Relaxed structures: RbAlPH

Films of RbAlPH with (11-20) faces were cut to different thicknesses. Each has the bulk's composition, and bare surfaces. Indices refer to the conventional cell of the ordered crystal (P63mc). The in-plane lattice was held at the bulk's, and all atoms relaxed.

The (11-20) surface of RbAlPH (P63mc), 4.0 Å film, relaxed in HSE06:
16
Lattice="12.7659 0 0 0 6.8747 0 0 0 14.9791" pbc="T T F"
Rb 12.673 1.198 6.026
Rb 6.29 5.676 6.026
P 4.026 1.286 6.475
P 10.409 5.589 6.475
H 1.39 3.305 7.003
H 7.773 3.57 7.003
Al 2.988 3.126 7.3
Al 9.371 3.749 7.3
Al 9.371 0.311 7.679
Al 2.988 6.563 7.679
H 7.773 0.133 7.976
H 1.39 6.742 7.976
P 10.409 2.152 8.504
P 4.026 4.723 8.504
Rb 6.29 2.239 8.953
Rb 12.673 4.636 8.953

The (11-20) surface of RbAlPH (P63mc), 4.0 Å film, relaxed in PBEsol:
16
Lattice="12.5765 0 0 0 6.854 0 0 0 14.9791" pbc="T T F"
Rb 12.494 1.195 6.054
Rb 6.205 5.659 6.054
P 3.99 1.284 6.463
P 10.279 5.57 6.463
H 1.338 3.323 6.971
H 7.626 3.531 6.971
Al 2.943 3.126 7.292
Al 9.231 3.728 7.292
Al 9.231 0.301 7.687
Al 2.943 6.553 7.687
H 7.626 0.104 8.008
H 1.338 6.75 8.008
P 10.279 2.143 8.516
P 3.99 4.711 8.516
Rb 6.205 2.232 8.926
Rb 12.494 4.622 8.926

The (11-20) surface of RbAlPH (P63mc), 4.0 Å film, relaxed in r2SCAN:
16
Lattice="12.7481 0 0 0 6.876 0 0 0 14.9791" pbc="T T F"
Rb 12.66 1.212 6.011
Rb 6.286 5.664 6.011
P 4.021 1.304 6.474
P 10.395 5.572 6.474
H 1.385 3.325 7.005
H 7.759 3.551 7.005
Al 2.982 3.143 7.303
Al 9.356 3.733 7.303
Al 9.356 0.295 7.677
Al 2.982 6.581 7.677
H 7.759 0.113 7.974
H 1.385 6.763 7.974
P 10.395 2.134 8.506
P 4.021 4.742 8.506
Rb 6.286 2.226 8.968
Rb 12.66 4.65 8.968

The (11-20) surface of RbAlPH (P63mc), 5.9 Å film, relaxed in HSE06:
24
Lattice="12.7659 0 0 0 6.8747 0 0 0 16.9582" pbc="T T F"
Rb 0.151 0.839 5.951
Rb 6.534 6.036 5.951
H 8.023 3.126 6.215
H 1.64 3.749 6.215
P 3.642 1.082 6.397
P 10.024 5.793 6.397
Al 3.008 3.171 6.908
Al 9.391 3.704 6.908
H 1.332 0.033 8.479
Al 3.008 0.163 8.479
P 10.228 2.184 8.479
Rb 6.253 2.263 8.479
Rb 12.636 4.612 8.479
P 3.845 4.691 8.479
Al 9.391 6.712 8.479
H 7.715 6.842 8.479
Al 3.008 3.171 10.05
Al 9.391 3.704 10.05
P 3.642 1.082 10.561
P 10.024 5.793 10.561
H 8.023 3.126 10.743
H 1.64 3.749 10.743
Rb 0.151 0.839 11.007
Rb 6.534 6.036 11.007

The (11-20) surface of RbAlPH (P63mc), 5.9 Å film, relaxed in PBEsol:
24
Lattice="12.5765 0 0 0 6.854 0 0 0 16.9582" pbc="T T F"
Rb 0.123 0.91 6.029
Rb 6.411 5.944 6.029
H 7.858 3.132 6.275
H 1.569 3.722 6.275
P 3.61 1.072 6.386
P 9.898 5.782 6.386
Al 2.974 3.156 6.933
Al 9.262 3.698 6.933
H 1.295 0.047 8.479
Al 2.981 0.179 8.479
Rb 6.183 2.239 8.479
P 10.131 2.155 8.479
Rb 12.471 4.615 8.479
P 3.843 4.699 8.479
Al 9.269 6.675 8.479
H 7.583 6.807 8.479
Al 2.974 3.156 10.025
Al 9.262 3.698 10.025
P 3.61 1.072 10.572
P 9.898 5.782 10.572
H 7.858 3.132 10.683
H 1.569 3.722 10.683
Rb 0.123 0.91 10.929
Rb 6.411 5.944 10.929

The (11-20) surface of RbAlPH (P63mc), 5.9 Å film, relaxed in r2SCAN:
24
Lattice="12.7481 0 0 0 6.876 0 0 0 16.9582" pbc="T T F"
Rb 0.113 0.886 5.98
Rb 6.487 5.99 5.98
H 8.015 3.098 6.231
H 1.641 3.778 6.231
P 3.632 1.103 6.395
P 10.006 5.773 6.395
Al 3.01 3.192 6.911
Al 9.385 3.684 6.911
H 1.339 0.043 8.479
Al 3.011 0.18 8.479
P 10.238 2.164 8.479
Rb 6.269 2.254 8.479
Rb 12.643 4.622 8.479
P 3.864 4.712 8.479
Al 9.385 6.696 8.479
H 7.713 6.833 8.479
Al 3.01 3.192 10.047
Al 9.385 3.684 10.047
P 3.632 1.103 10.563
P 10.006 5.773 10.563
H 8.015 3.098 10.728
H 1.641 3.778 10.728
Rb 0.113 0.886 10.978
Rb 6.487 5.99 10.978

The (11-20) surface of RbAlPH (P63mc), 7.9 Å film, relaxed in HSE06:
32
Lattice="12.7659 0 0 0 6.8747 0 0 0 18.9374" pbc="T T F"
Rb 0.166 0.909 5.944
Rb 6.549 5.966 5.944
P 3.729 1.034 6.401
H 7.891 3.407 6.416
H 1.509 3.468 6.416
P 10.112 5.841 6.401
Al 2.975 3.055 7.031
Al 9.358 3.82 7.031
Al 3.069 0.035 8.414
Rb 6.321 2.255 8.372
Rb 12.704 4.62 8.372
Al 9.452 6.84 8.414
H 1.401 0.032 8.491
P 10.219 2.269 8.505
P 3.836 4.606 8.505
H 7.784 6.842 8.491
P 3.836 1.168 10.433
H 7.784 3.405 10.446
H 1.401 3.47 10.446
P 10.219 5.707 10.433
Al 9.452 3.403 10.523
Al 3.069 3.472 10.523
Rb 12.704 1.183 10.565
Rb 6.321 5.692 10.565
Al 9.358 0.383 11.906
Al 2.975 6.492 11.906
H 1.509 0.03 12.522
P 10.112 2.404 12.537
P 3.729 4.471 12.537
H 7.891 6.845 12.522
Rb 6.549 2.529 12.993
Rb 0.166 4.346 12.993

The (11-20) surface of RbAlPH (P63mc), 7.9 Å film, relaxed in PBEsol:
32
Lattice="12.5765 0 0 0 6.854 0 0 0 18.9374" pbc="T T F"
Rb 0.137 0.946 6.029
Rb 6.425 5.908 6.029
P 3.685 1.024 6.403
H 7.74 3.398 6.442
H 1.451 3.456 6.442
P 9.973 5.83 6.403
Al 2.934 3.045 7.051
Al 9.223 3.809 7.051
Al 3.035 0.051 8.429
Rb 6.242 2.232 8.372
Rb 12.53 4.622 8.372
Al 9.324 6.803 8.429
H 1.358 0.048 8.517
P 10.111 2.244 8.5
P 3.822 4.61 8.5
H 7.647 6.806 8.517
P 3.822 1.183 10.437
H 7.647 3.379 10.42
H 1.358 3.475 10.42
P 10.111 5.671 10.437
Al 9.324 3.376 10.508
Al 3.035 3.478 10.508
Rb 12.53 1.195 10.566
Rb 6.242 5.659 10.566
Al 9.223 0.382 11.886
Al 2.934 6.472 11.886
H 1.451 0.029 12.495
P 9.973 2.403 12.535
P 3.685 4.451 12.535
H 7.74 6.825 12.495
Rb 6.425 2.481 12.908
Rb 0.137 4.373 12.908

The (11-20) surface of RbAlPH (P63mc), 7.9 Å film, relaxed in r2SCAN:
32
Lattice="12.7481 0 0 0 6.876 0 0 0 18.9374" pbc="T T F"
Rb 0.126 0.942 5.971
Rb 6.501 5.934 5.971
P 3.712 1.054 6.403
H 7.899 3.355 6.368
H 1.525 3.521 6.368
P 10.086 5.822 6.403
Al 2.974 3.087 7.006
Al 9.349 3.789 7.006
Al 3.07 0.052 8.417
Rb 6.326 2.249 8.367
Rb 12.7 4.627 8.367
Al 9.444 6.824 8.417
H 1.405 0.048 8.5
P 10.21 2.254 8.496
P 3.836 4.622 8.496
H 7.779 6.828 8.5
P 3.836 1.184 10.442
H 7.779 3.39 10.438
H 1.405 3.486 10.438
P 10.21 5.692 10.442
Al 9.444 3.386 10.52
Al 3.07 3.49 10.52
Rb 12.7 1.189 10.571
Rb 6.326 5.687 10.571
Al 9.349 0.351 11.932
Al 2.974 6.525 11.932
P 10.086 2.384 12.535
P 3.712 4.492 12.535
H 1.525 0.083 12.569
H 7.899 6.793 12.569
Rb 6.501 2.496 12.966
Rb 0.126 4.38 12.966

The (11-20) surface of RbAlPH (P63mc), 9.9 Å film, relaxed in HSE06:
40
Lattice="12.7659 0 0 0 6.8747 0 0 0 20.9165" pbc="T T F"
Rb 0.208 0.879 5.895
Rb 6.591 5.996 5.895
P 3.749 1.033 6.407
H 7.899 3.414 6.425
H 1.516 3.461 6.425
P 10.132 5.842 6.407
Al 2.987 3.049 7.032
Al 9.37 3.825 7.032
H 1.375 0 8.399
Al 3.043 0.044 8.422
H 7.758 0 8.399
Rb 6.301 2.262 8.361
Rb 12.684 4.612 8.361
Al 9.426 6.83 8.422
P 10.233 2.253 8.491
P 3.85 4.622 8.491
Rb 0.015 1.13 10.458
P 3.724 1.133 10.458
Al 3.094 3.444 10.458
H 7.816 3.35 10.458
Al 9.477 3.431 10.458
H 1.433 3.524 10.458
Rb 6.398 5.745 10.458
P 10.107 5.742 10.458
P 10.233 2.253 12.426
P 3.85 4.622 12.426
H 1.375 0 12.517
Al 3.043 0.044 12.494
H 7.758 0 12.517
Al 9.426 6.83 12.494
Rb 6.301 2.262 12.556
Rb 12.684 4.612 12.556
Al 2.987 3.049 13.885
Al 9.37 3.825 13.885
P 3.749 1.033 14.509
H 7.899 3.414 14.492
H 1.516 3.461 14.492
P 10.132 5.842 14.509
Rb 0.208 0.879 15.021
Rb 6.591 5.996 15.021

The (11-20) surface of RbAlPH (P63mc), 9.9 Å film, relaxed in PBEsol:
40
Lattice="12.5765 0 0 0 6.854 0 0 0 20.9165" pbc="T T F"
Rb 0.18 0.915 5.971
Rb 6.468 5.939 5.971
P 3.717 1.023 6.405
P 10.005 5.831 6.405
H 1.443 3.42 6.494
H 7.731 3.434 6.494
Al 2.942 3.025 7.072
Al 9.231 3.829 7.072
H 1.328 0.012 8.404
Al 3.005 0.055 8.424
Rb 6.217 2.242 8.385
Rb 12.505 4.612 8.385
H 7.616 6.842 8.404
Al 9.293 6.799 8.424
P 10.122 2.23 8.492
P 3.833 4.624 8.492
Rb 0.034 1.136 10.458
P 3.691 1.138 10.458
H 7.685 3.322 10.458
Al 3.067 3.448 10.458
Al 9.355 3.406 10.458
H 1.397 3.532 10.458
Rb 6.322 5.718 10.458
P 9.98 5.716 10.458
P 10.122 2.23 12.425
P 3.833 4.624 12.425
H 1.328 0.012 12.512
Al 3.005 0.055 12.493
Rb 6.217 2.242 12.531
Rb 12.505 4.612 12.531
H 7.616 6.842 12.512
Al 9.293 6.799 12.493
Al 2.942 3.025 13.845
Al 9.231 3.829 13.845
H 1.443 3.42 14.422
H 7.731 3.434 14.422
P 3.717 1.023 14.511
P 10.005 5.831 14.511
Rb 0.18 0.915 14.946
Rb 6.468 5.939 14.946

The (11-20) surface of RbAlPH (P63mc), 9.9 Å film, relaxed in r2SCAN:
40
Lattice="12.7481 0 0 0 6.876 0 0 0 20.9165" pbc="T T F"
Rb 0.162 0.916 5.919
Rb 6.536 5.96 5.919
P 3.732 1.052 6.403
H 7.903 3.363 6.381
H 1.529 3.513 6.381
P 10.106 5.824 6.403
Al 2.984 3.077 7.008
Al 9.358 3.799 7.008
H 1.377 0.012 8.401
Al 3.043 0.061 8.42
Rb 6.307 2.259 8.364
Rb 12.681 4.617 8.364
Al 9.417 6.815 8.42
H 7.751 6.864 8.401
P 10.22 2.24 8.484
P 3.846 4.636 8.484
Rb 0.02 1.134 10.458
P 3.726 1.144 10.458
H 7.817 3.339 10.458
Al 9.475 3.422 10.458
H 1.443 3.537 10.458
Al 3.101 3.454 10.458
Rb 6.394 5.742 10.458
P 10.1 5.732 10.458
P 10.22 2.24 12.432
P 3.846 4.636 12.432
H 1.377 0.012 12.515
Al 3.043 0.061 12.497
Al 9.417 6.815 12.497
H 7.751 6.864 12.515
Rb 6.307 2.259 12.553
Rb 12.681 4.617 12.553
Al 2.984 3.077 13.909
Al 9.358 3.799 13.909
P 3.732 1.052 14.513
H 7.903 3.363 14.535
H 1.529 3.513 14.535
P 10.106 5.824 14.513
Rb 0.162 0.916 14.997
Rb 6.536 5.96 14.997
